Relaxed structures from a DFT study of interstitial H near the interface of amorphous HfO2 on amorphous In3GaZn2O8

They can include metastable forms and reference structures, such as a clean host or a free molecule. Learned potentials proposed many of the starting structures, and made any amorphous part.

A periodic cell (Ga10HHf40In30O160Zn20, net moment 1 μB), relaxed in r2SCAN:
261
Lattice="11 0 0 0 11 0 0 0 26.6804" pbc="T T T"
O 4.317 5.7 0.336
In 1.713 9.239 0.298
O 5.058 10.964 0.51
Ga 0.818 4.065 0.749
O 3.462 8.229 0.732
O 10.479 5.364 0.896
In 9.599 1.817 0.965
Zn 5.049 1.841 1.081
O 0.397 7.748 1.129
O 6.966 5.27 1.44
Zn 6.889 7.369 1.442
O 7.406 9.63 1.49
O 8.839 7.316 1.574
In 9.612 9.361 1.818
O 0.538 2.599 1.899
O 0.698 10.174 1.931
O 1.914 5.012 2.016
In 4.838 9.482 1.986
In 1.824 0.94 2.087
In 3.648 6.462 2.126
Zn 7.221 0.372 2.336
In 8.858 5.246 2.333
O 3.539 2.146 2.4
Ga 0.725 6.438 2.424
O 9.23 0.378 2.485
O 6.376 2.225 2.532
Zn 5.912 4.084 2.505
O 9.1 3.179 2.75
O 5.371 7.579 2.767
O 3.123 10.39 2.971
Zn 3.005 3.758 3.345
O 2.115 7.306 3.314
O 4.568 4.99 3.498
O 5.786 10.662 3.563
O 10.503 5.863 3.671
Zn 4.288 0.872 3.793
In 1.558 9.213 3.782
O 10.275 9.054 3.906
Zn 7.738 2.404 3.966
In 10.951 3.418 3.969
O 0.701 1.283 4.212
O 7.873 5.612 4.226
In 9.97 0.108 4.528
In 5.759 6.565 4.675
In 9.238 7.353 4.698
O 8.02 0.668 4.947
O 1.837 3.826 4.877
O 7.273 8.067 4.918
O 3.535 1.397 5.434
In 6.652 9.925 5.359
O 7.035 3.078 5.662
O 9.769 3.66 5.652
Ga 8.064 4.641 5.843
O 3.864 6.883 5.756
O 1.883 9.162 5.844
In 1.561 1.411 6.177
In 2.605 5.243 6.231
O 6.295 5.463 6.357
O 4.75 9.716 6.382
O 10.741 0.117 6.516
O 9.884 8.006 6.562
Ga 3.411 8.432 6.621
Ga 4.249 0.445 6.846
Zn 5.473 3.573 6.851
In 7.639 1.439 6.951
Zn 0.316 9.231 6.973
O 7.492 10.367 7.229
O 5.572 1.566 7.417
O 8.791 5.377 7.423
O 0.985 5.59 7.439
O 3.789 4.173 7.514
In 10.534 4.038 7.671
O 2.715 0.426 7.835
O 0.846 2.361 7.933
Ga 9.121 7.119 7.933
O 9.064 2.345 8.106
Zn 6.448 6.043 8.148
O 2.986 8.112 8.445
In 10.347 0.621 8.553
O 6.352 4.063 8.793
O 7.526 7.598 8.762
O 0.535 9.777 8.877
Zn 1.379 6.705 8.975
In 7.045 9.724 9.12
O 10.377 7.052 9.286
Zn 5.411 1.319 9.407
Zn 2.121 2.082 9.366
In 2.643 9.997 9.428
In 4.349 4.463 9.547
O 4.91 10.395 9.617
O 7.272 1.164 9.74
O 9.09 10.049 9.744
In 8.012 3.35 9.777
O 10.025 4.281 9.807
O 5.323 6.415 9.752
O 4.002 2.46 9.905
O 2.671 5.658 10.171
Ga 10.525 8.81 10.268
O 10.45 1.247 10.513
In 3.719 7.421 10.587
O 2.305 0.543 10.74
O 1.306 7.918 10.73
Ga 9.774 5.941 10.791
In 6.978 7.09 11.024
O 1.655 3.039 11.175
O 7.981 5.285 11.183
O 6.609 9.123 11.16
In 8.569 0.577 11.26
O 9.148 7.688 11.35
In 10.618 3.078 11.602
O 3.488 9.166 11.642
Ga 5.109 10.147 11.579
Zn 0.761 0.401 11.838
O 8.507 2.711 11.792
In 3.564 1.973 11.941
O 4.046 4.107 12.091
In 2.049 4.884 12.057
O 10.838 9.699 12.07
O 10.865 5.286 12.181
O 5.418 0.905 12.257
O 5.277 6.832 12.469
In 1.392 8.361 12.775
Zn 8.096 4.26 12.916
O 8.086 10.707 13.049
In 9.143 8.807 13.12
O 10.815 1.515 13.151
Ga 4.999 5.171 13.204
O 2.244 6.497 13.447
O 2.608 1.023 13.565
O 5.225 9.865 13.685
O 6.414 4.167 13.768
O 1.224 3.923 13.919
Zn 5.825 8.028 13.944
O 10.71 7.596 13.954
O 7.692 7.712 14.057
Hf 6.381 0.43 14.199
Zn 3.405 10.393 14.255
O 9.252 4.679 14.418
Hf 0.079 5.667 14.365
Zn 9.786 0.734 14.668
Hf 1.181 2.079 14.662
O 2.283 8.803 14.687
O 4.333 5.325 14.967
O 5.234 1.961 15.074
O 8.09 0.472 15.395
Hf 3.104 6.958 15.366
O 0.475 10.945 15.383
Zn 8.303 6.728 15.537
O 10.431 2.448 15.666
Hf 5.822 3.937 15.724
O 4.869 7.978 15.658
O 1.537 5.788 15.932
O 2.459 2.391 16.222
O 3.176 10.779 16.24
O 5.882 10.794 16.197
O 10.043 6.03 16.279
O 7.5 2.84 16.359
Hf 9.265 3.904 16.399
O 6.96 5.474 16.361
Hf 1.505 9.806 16.578
Hf 4.385 1.273 16.835
O 7.616 7.961 17.05
Hf 5.752 8.938 17.176
Hf 7.776 0.957 17.306
O 4.673 3.423 17.321
O 2.466 7.845 17.283
O 0.116 4.111 17.615
O 10.816 8.295 17.628
Hf 0.635 6.285 17.691
O 9.41 10.665 17.692
Hf 2.015 3.298 17.912
O 8.616 4.662 18.202
O 5.943 1.298 18.32
O 9.236 2.077 18.251
Hf 7.056 6.013 18.335
O 5.274 7.397 18.422
H 0.308 8.544 18.448
O 1.281 10.633 18.446
Hf 8.833 8.856 18.459
O 4.444 9.908 18.524
O 7.145 10.017 18.566
O 3.364 1.894 18.675
O 2.159 5.163 18.745
O 0.892 2.103 19.101
Hf 10.475 0.556 19.215
O 5.95 4.831 19.341
Hf 10.012 3.665 19.449
Hf 3.573 8.153 19.377
Hf 5.227 3.012 19.454
O 10.645 5.853 19.537
O 8.28 7.174 19.532
O 1.434 7.739 19.743
O 9.997 9.465 20.016
Hf 2.483 0.664 20.081
Hf 5.851 10.697 20.07
O 6.803 2.448 20.521
O 4.487 1.041 20.732
O 9.816 1.921 20.701
O 8.679 4.484 20.731
Hf 1.488 5.77 20.681
O 3.573 6.583 20.666
O 2.695 9.703 20.752
O 5.056 9.025 20.914
O 0.618 0.17 20.996
O 0.472 3.97 21.038
O 4.253 3.69 21.135
Hf 9.265 6.324 21.181
Hf 0.682 9.081 21.253
O 7.309 10.636 21.388
O 2.273 1.907 21.711
O 0.079 6.965 21.903
Hf 7.466 3.479 22.027
Hf 0.293 2.119 22.102
O 8.022 7.609 22.118
Hf 4.372 5.488 22.223
O 6.385 5.197 22.39
O 2.232 5.622 22.556
Hf 3.888 9.115 22.615
Hf 4.123 2.142 22.66
Hf 8.182 9.525 22.696
O 1.946 8.548 22.845
O 10.203 9.39 22.813
O 4.171 0.019 23.115
O 8.827 5.34 23.084
O 6.162 2.344 23.255
O 8.883 2.59 23.281
O 4.79 7.346 23.274
O 4.014 4.045 23.621
O 0.583 0.653 23.736
O 0.425 3.232 23.814
Hf 7.23 6.58 23.825
Hf 1.333 6.851 23.865
O 7.237 8.643 24.275
O 8.602 10.913 24.262
O 3.198 1.829 24.559
Hf 9.716 4.177 24.554
Hf 7.498 1.688 24.696
Hf 10.487 10.229 24.726
O 6.113 0.172 24.921
O 10.907 5.885 24.907
O 3.747 9.175 24.857
O 5.734 5.766 25.012
O 2.788 6.283 25.062
Hf 4.104 0.102 25.27
Hf 1.161 1.863 25.293
O 0.568 8.481 25.255
O 8.02 3.502 25.485
O 8.383 6.261 25.49
Hf 3.85 4.278 25.601
Hf 4.47 7.357 25.621
Hf 7.252 9.881 26.105
O 10.825 0.539 26.22
O 10.577 3.092 26.187
O 9.263 9.131 26.221
O 5.284 3.094 26.326
O 2.145 3.501 26.277
Zn 6.732 4.655 26.324
Hf 10.009 7.095 26.366
O 2.366 0.289 26.496
O 7.908 0.949 26.641
O 6.036 8.254 26.564

A periodic cell (Ga10HHf40In30O160Zn20, net moment 1 μB), relaxed in r2SCAN:
261
Lattice="11 0 0 0 11 0 0 0 26.6804" pbc="T T T"
O 4.361 5.701 0.336
In 1.733 9.244 0.29
O 5.1 10.965 0.502
Ga 0.835 4.072 0.736
O 3.487 8.234 0.718
O 10.497 5.371 0.899
In 9.621 1.83 0.962
Zn 5.09 1.844 1.085
O 0.424 7.753 1.117
O 6.996 5.275 1.441
Zn 6.912 7.374 1.455
O 7.431 9.655 1.498
O 8.862 7.33 1.568
In 9.633 9.374 1.816
O 0.563 2.603 1.89
O 0.715 10.18 1.921
O 1.939 5.023 1.993
In 4.856 9.489 1.984
In 1.846 0.944 2.078
In 3.669 6.469 2.117
In 8.885 5.254 2.338
Zn 7.247 0.373 2.389
O 3.568 2.145 2.397
Ga 0.746 6.442 2.416
O 9.257 0.392 2.485
O 6.412 2.233 2.53
Zn 5.944 4.091 2.514
O 9.129 3.187 2.75
O 5.388 7.587 2.766
O 3.135 10.391 2.963
Zn 3.026 3.766 3.324
O 2.136 7.314 3.303
O 4.59 4.997 3.489
O 5.788 10.664 3.575
O 10.522 5.88 3.669
Zn 4.287 0.871 3.807
In 1.571 9.217 3.781
O 10.29 9.059 3.903
Zn 7.77 2.42 3.973
In 10.974 3.412 3.975
O 0.713 1.284 4.223
O 7.886 5.611 4.226
In 9.98 0.109 4.532
In 5.764 6.569 4.678
In 9.251 7.357 4.697
O 1.857 3.856 4.845
O 8.025 0.665 4.938
O 7.284 8.067 4.91
In 6.653 9.917 5.369
O 3.53 1.376 5.451
O 9.775 3.655 5.65
O 7.041 3.078 5.662
Ga 8.07 4.643 5.845
O 3.866 6.883 5.756
O 1.887 9.167 5.845
In 1.559 1.362 6.2
In 2.607 5.242 6.229
O 6.301 5.463 6.357
O 4.756 9.704 6.396
O 10.735 0.099 6.525
O 9.887 7.998 6.565
Ga 3.409 8.426 6.632
Ga 4.253 0.431 6.865
In 7.636 1.435 6.946
Zn 5.477 3.57 6.852
Zn 0.322 9.216 6.983
O 7.498 10.364 7.232
O 5.573 1.562 7.421
O 8.794 5.366 7.427
O 0.988 5.574 7.443
O 3.792 4.17 7.508
In 10.535 4.024 7.676
O 2.716 0.398 7.852
O 0.843 2.342 7.937
Ga 9.115 7.111 7.934
O 9.062 2.333 8.104
Zn 6.442 6.035 8.153
O 2.973 8.096 8.449
In 10.33 0.603 8.564
O 6.345 4.051 8.791
O 7.519 7.592 8.759
O 0.527 9.765 8.887
Zn 1.38 6.698 8.977
In 7.035 9.715 9.123
O 10.375 7.036 9.281
Zn 5.408 1.323 9.417
Zn 2.107 2.065 9.379
In 4.339 4.45 9.543
In 2.64 9.972 9.454
O 4.92 10.397 9.615
O 7.269 1.161 9.749
In 8.005 3.335 9.776
O 10.014 4.264 9.809
O 5.317 6.401 9.755
O 9.077 10.04 9.751
O 3.989 2.452 9.914
O 2.661 5.641 10.179
Ga 10.513 8.794 10.271
O 10.431 1.238 10.521
In 3.717 7.387 10.625
O 2.289 0.534 10.748
O 1.284 7.901 10.745
Ga 9.762 5.926 10.786
In 6.966 7.08 11.04
O 1.634 3.022 11.185
O 7.965 5.274 11.177
O 6.602 9.116 11.174
In 8.554 0.564 11.276
O 9.138 7.676 11.334
In 10.597 3.065 11.616
O 3.471 9.169 11.601
Ga 5.097 10.144 11.58
Zn 0.744 0.389 11.846
O 8.486 2.699 11.8
In 3.539 1.958 11.955
O 4.019 4.088 12.108
In 2.025 4.866 12.064
O 10.81 9.691 12.073
O 10.842 5.266 12.182
O 5.407 0.908 12.261
O 5.211 6.826 12.454
In 1.353 8.35 12.786
Zn 8.062 4.249 12.91
In 9.109 8.788 13.109
O 8.076 10.705 13.082
O 10.786 1.498 13.158
Ga 4.96 5.166 13.212
O 2.22 6.486 13.445
O 2.582 1.001 13.58
O 5.179 9.863 13.667
O 6.389 4.19 13.783
O 1.19 3.903 13.931
O 10.667 7.572 13.935
Zn 5.787 8.03 13.925
O 7.64 7.63 13.954
Hf 6.336 0.43 14.206
Zn 3.36 10.374 14.325
O 9.208 4.677 14.417
Hf 0.054 5.652 14.368
Zn 9.735 0.715 14.663
Hf 1.149 2.05 14.676
O 2.223 8.79 14.702
O 4.295 5.319 14.972
O 5.2 1.972 15.08
O 8.044 0.457 15.436
Zn 8.259 6.634 15.435
Hf 3.075 6.96 15.365
O 0.418 10.936 15.406
O 4.837 7.98 15.637
O 10.4 2.437 15.667
Hf 5.784 3.937 15.735
O 1.505 5.809 15.938
O 5.782 10.781 16.149
O 2.443 2.402 16.217
O 10.012 6.004 16.256
O 3.092 10.755 16.286
O 7.476 2.864 16.373
Hf 9.271 3.907 16.415
O 6.907 5.487 16.374
Hf 1.365 9.746 16.636
Hf 4.31 1.253 16.818
O 7.582 7.98 16.907
Hf 5.72 8.96 17.145
Hf 7.775 1.004 17.328
O 4.617 3.458 17.334
O 2.45 7.834 17.303
O 10.761 8.333 17.408
O 0.132 4.152 17.614
Hf 0.611 6.433 17.665
O 9.418 10.723 17.763
Hf 2.045 3.38 17.888
O 9.258 2.152 18.224
O 8.62 4.705 18.201
Hf 8.871 8.796 18.191
O 5.924 1.301 18.288
Hf 7.04 6.026 18.33
O 5.282 7.411 18.409
O 4.444 9.921 18.538
O 7.154 10.013 18.465
O 1.289 10.684 18.465
O 3.353 1.916 18.674
O 2.177 5.228 18.749
O 0.905 2.177 19.085
Hf 10.524 0.67 19.184
H 10.9 8.91 19.216
O 5.963 4.833 19.348
Hf 5.226 3.011 19.437
Hf 10.042 3.743 19.434
O 8.309 7.251 19.439
Hf 3.605 8.162 19.394
O 10.677 5.931 19.529
O 1.51 7.784 19.819
O 10.227 9.248 19.864
Hf 5.9 10.703 20.018
Hf 2.506 0.676 20.075
O 6.842 2.45 20.468
O 4.528 1.046 20.711
O 9.829 1.988 20.686
O 8.697 4.569 20.718
Hf 1.531 5.803 20.666
O 3.64 6.596 20.678
O 2.752 9.746 20.816
O 5.12 9.049 20.915
O 0.593 0.177 20.974
O 0.49 4.014 21.034
O 4.283 3.689 21.135
Hf 9.301 6.406 21.147
O 7.429 10.626 21.275
Hf 0.8 9.093 21.361
O 2.29 1.907 21.701
O 0.12 7 21.93
Hf 7.507 3.481 21.973
Hf 0.311 2.156 22.091
O 8.025 7.65 22.084
Hf 4.415 5.487 22.225
O 6.428 5.189 22.387
O 2.275 5.629 22.548
Hf 3.973 9.126 22.625
Hf 4.157 2.145 22.65
Hf 8.18 9.558 22.694
O 10.2 9.425 22.767
O 2.027 8.547 22.903
O 4.233 0.032 23.113
O 8.891 5.405 23.068
O 6.201 2.346 23.213
O 8.915 2.623 23.255
O 4.86 7.344 23.27
O 4.053 4.042 23.624
O 0.599 0.663 23.718
O 0.454 3.251 23.805
Hf 7.26 6.594 23.804
Hf 1.37 6.83 23.875
O 8.625 10.945 24.239
O 7.244 8.663 24.272
O 3.214 1.827 24.54
Hf 9.734 4.21 24.536
Hf 7.524 1.715 24.682
Hf 10.497 10.246 24.719
O 6.145 0.2 24.916
O 10.954 5.881 24.936
O 3.824 9.186 24.854
O 5.778 5.773 25.01
O 2.839 6.284 25.059
O 0.577 8.492 25.236
Hf 4.137 0.117 25.271
Hf 1.184 1.875 25.278
O 8.043 3.53 25.462
O 8.416 6.273 25.473
Hf 3.882 4.282 25.602
Hf 4.521 7.362 25.622
Hf 7.267 9.908 26.118
O 10.852 0.545 26.205
O 10.598 3.101 26.173
O 9.276 9.151 26.212
O 5.314 3.085 26.314
O 2.171 3.505 26.267
Zn 6.76 4.666 26.327
Hf 10.028 7.109 26.365
O 2.395 0.291 26.49
O 7.944 0.971 26.62
O 6.071 8.262 26.579

A periodic cell (Ga10HHf40In30O160Zn20, charge -1), relaxed in r2SCAN:
261
Lattice="11 0 0 0 11 0 0 0 26.6804" pbc="T T T"
O 4.315 5.698 0.307
In 1.722 9.256 0.306
O 5.066 10.957 0.476
Ga 0.812 4.082 0.739
O 3.475 8.234 0.702
O 10.454 5.363 0.85
In 9.588 1.835 0.969
Zn 5.05 1.838 1.069
O 0.411 7.741 1.114
O 6.963 5.279 1.427
Zn 6.891 7.382 1.438
O 8.841 7.327 1.544
O 7.397 9.65 1.482
In 9.611 9.366 1.821
O 0.523 2.62 1.886
O 0.699 10.179 1.921
O 1.913 5.029 1.997
In 4.835 9.495 1.984
In 3.661 6.462 2.106
In 1.784 0.961 2.176
In 8.859 5.258 2.317
Zn 7.234 0.363 2.394
O 3.53 2.152 2.381
Ga 0.743 6.457 2.429
O 9.236 0.383 2.481
O 6.358 2.212 2.538
Zn 5.93 4.082 2.507
O 9.084 3.189 2.736
O 5.374 7.586 2.749
O 3.123 10.399 2.966
Zn 3.008 3.768 3.34
O 2.139 7.32 3.302
O 4.572 4.993 3.479
O 5.78 10.65 3.574
O 10.511 5.854 3.653
Zn 4.309 0.897 3.778
In 1.568 9.217 3.804
O 10.281 9.044 3.899
Zn 7.741 2.414 3.968
In 10.94 3.446 3.969
O 0.698 1.298 4.204
O 7.871 5.605 4.215
In 9.974 0.099 4.537
In 5.757 6.564 4.668
In 9.241 7.351 4.706
O 8.017 0.666 4.937
O 1.84 3.821 4.876
O 7.271 8.059 4.913
O 3.538 1.395 5.422
In 6.654 9.914 5.373
O 7.031 3.077 5.662
O 9.761 3.671 5.658
Ga 8.057 4.646 5.844
O 3.872 6.874 5.758
O 1.895 9.144 5.864
In 1.565 1.445 6.176
In 2.606 5.239 6.232
O 6.293 5.461 6.356
O 4.756 9.708 6.404
O 10.762 0.123 6.519
O 9.882 8.014 6.57
Ga 3.423 8.416 6.635
Ga 4.248 0.443 6.833
Zn 5.47 3.567 6.844
In 7.638 1.435 6.944
Zn 0.324 9.23 6.979
O 7.509 10.362 7.237
O 5.572 1.558 7.42
O 8.781 5.378 7.434
O 0.982 5.589 7.439
O 3.784 4.154 7.513
In 10.529 4.039 7.676
O 2.721 0.444 7.838
O 0.845 2.367 7.947
Ga 9.114 7.123 7.937
O 9.061 2.338 8.109
Zn 6.45 6.038 8.148
O 2.994 8.101 8.462
In 10.349 0.614 8.552
O 6.351 4.053 8.789
O 7.519 7.598 8.771
O 0.544 9.769 8.889
Zn 1.375 6.691 8.98
In 7.045 9.725 9.13
O 10.371 7.041 9.288
Zn 5.404 1.307 9.404
Zn 2.127 2.079 9.372
In 2.651 10.003 9.414
In 4.353 4.451 9.539
O 4.899 10.384 9.637
O 7.266 1.137 9.741
In 8.01 3.336 9.771
O 10.025 4.268 9.814
O 5.323 6.403 9.757
O 9.096 10.03 9.758
O 4.007 2.453 9.924
O 2.676 5.636 10.17
Ga 10.535 8.794 10.274
O 10.451 1.232 10.516
In 3.71 7.415 10.572
O 1.298 7.883 10.74
O 2.315 0.531 10.751
Ga 9.771 5.928 10.79
In 6.975 7.083 11.025
O 1.655 3.022 11.191
O 7.977 5.273 11.182
O 6.603 9.118 11.178
In 8.567 0.559 11.26
O 9.145 7.672 11.354
In 10.615 3.061 11.605
Ga 5.093 10.133 11.592
O 3.478 9.141 11.668
Zn 0.762 0.382 11.832
O 8.501 2.69 11.784
In 3.562 1.956 11.958
O 4.044 4.083 12.122
In 2.06 4.871 12.056
O 10.853 9.678 12.08
O 10.874 5.269 12.175
O 5.422 0.894 12.271
O 5.282 6.814 12.479
In 1.415 8.344 12.783
Zn 8.069 4.235 12.898
In 9.154 8.794 13.117
O 8.098 10.703 13.063
O 10.813 1.489 13.152
Ga 4.99 5.161 13.223
O 2.267 6.48 13.45
O 2.609 0.997 13.586
O 5.205 9.861 13.704
O 6.405 4.149 13.785
O 1.219 3.89 13.93
O 10.712 7.567 13.939
Zn 5.821 8.026 13.931
O 7.689 7.708 14.044
Hf 6.372 0.42 14.201
Hf 0.08 5.636 14.329
Zn 3.382 10.374 14.329
O 9.259 4.617 14.379
Zn 9.778 0.675 14.652
Hf 1.172 2.039 14.668
O 2.27 8.772 14.729
O 4.337 5.317 14.991
O 5.216 1.942 15.089
O 8.086 0.426 15.41
Hf 3.131 6.968 15.397
O 0.469 10.904 15.39
Zn 8.285 6.7 15.503
O 10.41 2.389 15.669
Hf 5.81 3.913 15.738
O 4.916 7.964 15.674
O 1.538 5.805 15.908
O 2.449 2.376 16.225
O 10.013 5.964 16.223
O 5.866 10.779 16.189
O 3.123 10.747 16.297
O 7.49 2.812 16.362
Hf 9.258 3.858 16.359
O 6.963 5.457 16.359
Hf 1.411 9.744 16.647
Hf 4.36 1.224 16.843
O 7.681 7.945 17.037
Hf 5.848 8.941 17.162
Hf 7.8 0.917 17.316
O 4.644 3.419 17.331
O 2.562 7.845 17.337
O 10.865 8.236 17.534
O 0.114 4.081 17.584
Hf 0.554 6.259 17.602
O 9.505 10.668 17.663
Hf 2.037 3.301 17.908
O 8.646 4.651 18.176
O 5.958 1.295 18.317
O 9.231 2.057 18.274
Hf 7.111 6.016 18.324
O 5.346 7.419 18.437
Hf 9.036 8.813 18.366
O 4.522 9.929 18.502
O 7.244 10.038 18.526
O 1.304 10.653 18.49
O 3.369 1.882 18.674
O 2.134 5.176 18.73
H 0.858 8.201 18.995
O 0.897 2.126 19.11
Hf 10.494 0.562 19.229
O 5.968 4.845 19.308
Hf 3.671 8.191 19.33
Hf 5.244 3.022 19.435
Hf 10.022 3.66 19.428
O 10.673 5.884 19.516
O 8.343 7.192 19.501
O 1.429 7.861 19.728
O 10.034 9.484 20.024
Hf 5.914 10.73 20.029
Hf 2.506 0.683 20.101
O 6.827 2.482 20.505
O 3.525 6.644 20.643
O 4.522 1.057 20.721
O 9.828 1.947 20.712
O 8.698 4.515 20.698
Hf 1.475 5.745 20.655
O 2.718 9.733 20.774
O 5.097 9.058 20.887
O 0.626 0.212 21.033
O 0.484 3.991 21.031
O 4.248 3.715 21.096
Hf 9.282 6.354 21.164
Hf 0.666 9.178 21.349
O 7.333 10.679 21.39
O 2.286 1.937 21.717
O 0.105 6.998 21.866
Hf 7.498 3.509 22.014
Hf 0.3 2.144 22.121
O 8.045 7.635 22.103
Hf 4.374 5.513 22.184
O 6.39 5.216 22.354
O 2.232 5.625 22.528
Hf 4.147 2.169 22.644
Hf 3.916 9.136 22.587
Hf 8.181 9.552 22.695
O 10.21 9.412 22.835
O 1.966 8.568 22.856
O 4.168 0.045 23.094
O 8.83 5.345 23.055
O 6.183 2.376 23.23
O 4.808 7.348 23.225
O 8.911 2.611 23.272
O 4.037 4.078 23.588
O 0.577 0.674 23.742
O 0.448 3.264 23.812
Hf 7.232 6.598 23.802
Hf 1.349 6.858 23.85
O 7.218 8.669 24.249
O 8.612 10.936 24.248
O 3.226 1.874 24.546
Hf 9.727 4.199 24.553
Hf 7.51 1.709 24.684
O 3.8 9.181 24.816
Hf 10.48 10.249 24.765
O 6.122 0.201 24.894
O 10.919 5.904 24.884
O 5.748 5.781 24.992
O 2.806 6.292 25.029
Hf 4.108 0.116 25.243
Hf 1.176 1.87 25.303
O 0.566 8.494 25.25
O 8.399 6.286 25.448
O 8.018 3.532 25.462
Hf 3.854 4.275 25.575
Hf 4.486 7.367 25.608
Hf 7.236 9.909 26.106
O 10.827 0.554 26.236
O 10.577 3.09 26.165
O 9.25 9.149 26.208
O 5.289 3.096 26.309
O 2.143 3.523 26.264
Zn 6.724 4.664 26.317
O 2.362 0.277 26.416
Hf 10.016 7.111 26.353
O 6.055 8.251 26.543
O 7.913 0.97 26.615
